Relaxed crystal structures

CaB2O4 (Pccn), relaxed in r2SCAN:
{"group": "Pccn", "cell": {"a": 8.356, "b": 13.819, "c": 5.007}, "sites": [["Ca", "8e", 0.1159, 0.1435, 0.1216], ["B", "8e", 0.0362, 0.6375, 0.8741], ["B", "8e", 0.2455, 0.5502, 0.1283], ["O", "8e", 0.1004, 0.6093, 0.1127], ["O", "8e", 0.1055, 0.1861, 0.6295], ["O", "8e", 0.1108, 0.6134, 0.6406], ["O", "8e", 0.2416, 0.0092, 0.8781]]}

CaB2O4 (Pbcn), relaxed in PBE0:
{"group": "Pbcn", "cell": {"a": 11.567, "b": 4.286, "c": 6.291}, "sites": [["Ca", "4c", 0, 0.2786, 0.25], ["B", "8d", 0.1925, 0.8271, 0.1244], ["O", "8d", 0.0865, 0.727, 0.0876], ["O", "8d", 0.2083, 0.149, 0.1485]]}

CaBeB2O5 (C2), relaxed in r2SCAN:
{"group": "C2", "cell": {"a": 5.664, "b": 8.374, "c": 3.785, "beta": 101.94}, "sites": [["Ca", "2b", 0, 0.605, 0.5], ["Be", "2a", 0, 0.0284, 0], ["B", "4c", 0.8165, 0.3115, 0.1312], ["O", "4c", 0.7955, 0.1508, 0.1125], ["O", "4c", 0.6723, 0.4057, 0.2848], ["O", "2a", 0, 0.3893, 0]]}

CaSi(BO3)2 (R-3), relaxed in r2SCAN:
{"group": "R-3", "cell": {"a": 4.614, "c": 15.309}, "sites": [["Ca", "3a", 0, 0, 0], ["Si", "3b", 0, 0, 0.5], ["B", "6c", 0, 0, 0.2308], ["O", "18f", 0.2621, 0.9391, 0.235]]}

Ca3MgB8O16 (P21), relaxed in r2SCAN:
{"group": "P2_1", "cell": {"a": 8.213, "b": 13.62, "c": 4.994, "beta": 89.97}, "sites": [["Mg", "2a", 0.1088, 0.1446, 0.8232], ["Ca", "2a", 0.8855, 0.8532, 0.6338], ["Ca", "2a", 0.3817, 0.3529, 0.8667], ["Ca", "2a", 0.6143, 0.6426, 0.6475], ["B", "2a", 0.0236, 0.6382, 0.6365], ["B", "2a", 0.9599, 0.3506, 0.8731], ["B", "2a", 0.4651, 0.8682, 0.6307], ["B", "2a", 0.5375, 0.1341, 0.8623], ["B", "2a", 0.2305, 0.5508, 0.8983], ["B", "2a", 0.763, 0.4511, 0.6161], ["B", "2a", 0.2483, 0.9515, 0.8869], ["B", "2a", 0.7521, 0.0492, 0.6041], ["O", "2a", 0.0768, 0.6093, 0.8837], ["O", "2a", 0.9006, 0.3834, 0.6339], ["O", "2a", 0.4046, 0.8996, 0.8696], ["O", "2a", 0.5983, 0.1026, 0.6222], ["O", "2a", 0.118, 0.1863, 0.3993], ["O", "2a", 0.8997, 0.7969, 0.1186], ["O", "2a", 0.395, 0.315, 0.3743], ["O", "2a", 0.61, 0.6802, 0.1289], ["O", "2a", 0.1084, 0.6172, 0.4066], ["O", "2a", 0.8845, 0.3776, 0.1042], ["O", "2a", 0.39, 0.8931, 0.3973], ["O", "2a", 0.6251, 0.1172, 0.0914], ["O", "2a", 0.2236, 0.0111, 0.6379], ["O", "2a", 0.7707, 0.9897, 0.8571], ["O", "2a", 0.2457, 0.4901, 0.6473], ["O", "2a", 0.7548, 0.5108, 0.8654]]}

Ca3MgB8O16 (Pc), relaxed in r2SCAN:
{"group": "Pc", "cell": {"a": 13.784, "b": 8.15, "c": 5.004, "beta": 91.74}, "sites": [["Mg", "2a", 0.1503, 0.8638, 0.0376], ["Ca", "2a", 0.8571, 0.6375, 0.9107], ["Ca", "2a", 0.3488, 0.1326, 0.1076], ["Ca", "2a", 0.6441, 0.3658, 0.8883], ["B", "2a", 0.6324, 0.7855, 0.8813], ["B", "2a", 0.3551, 0.7113, 0.1157], ["B", "2a", 0.8694, 0.2151, 0.9059], ["B", "2a", 0.1415, 0.2725, 0.0772], ["B", "2a", 0.542, 0.9947, 0.1283], ["B", "2a", 0.4482, 0.5056, 0.8686], ["B", "2a", 0.9605, 0.0062, 0.1726], ["B", "2a", 0.0618, 0.4881, 0.8006], ["O", "2a", 0.6007, 0.8463, 0.117], ["O", "2a", 0.3892, 0.6542, 0.8805], ["O", "2a", 0.9033, 0.1579, 0.1462], ["O", "2a", 0.1134, 0.3232, 0.8252], ["O", "2a", 0.1821, 0.8777, 0.6266], ["O", "2a", 0.8162, 0.6438, 0.3925], ["O", "2a", 0.2996, 0.1504, 0.6167], ["O", "2a", 0.6861, 0.3541, 0.3819], ["O", "2a", 0.6074, 0.8614, 0.6461], ["O", "2a", 0.3821, 0.6378, 0.351], ["O", "2a", 0.8914, 0.1341, 0.6787], ["O", "2a", 0.1308, 0.3718, 0.2964], ["O", "2a", 0.0179, 0.9828, 0.9287], ["O", "2a", 1.0039, 0.5102, 0.0485], ["O", "2a", 0.4824, 0.0089, 0.8728], ["O", "2a", 0.5077, 0.4908, 0.1238]]}
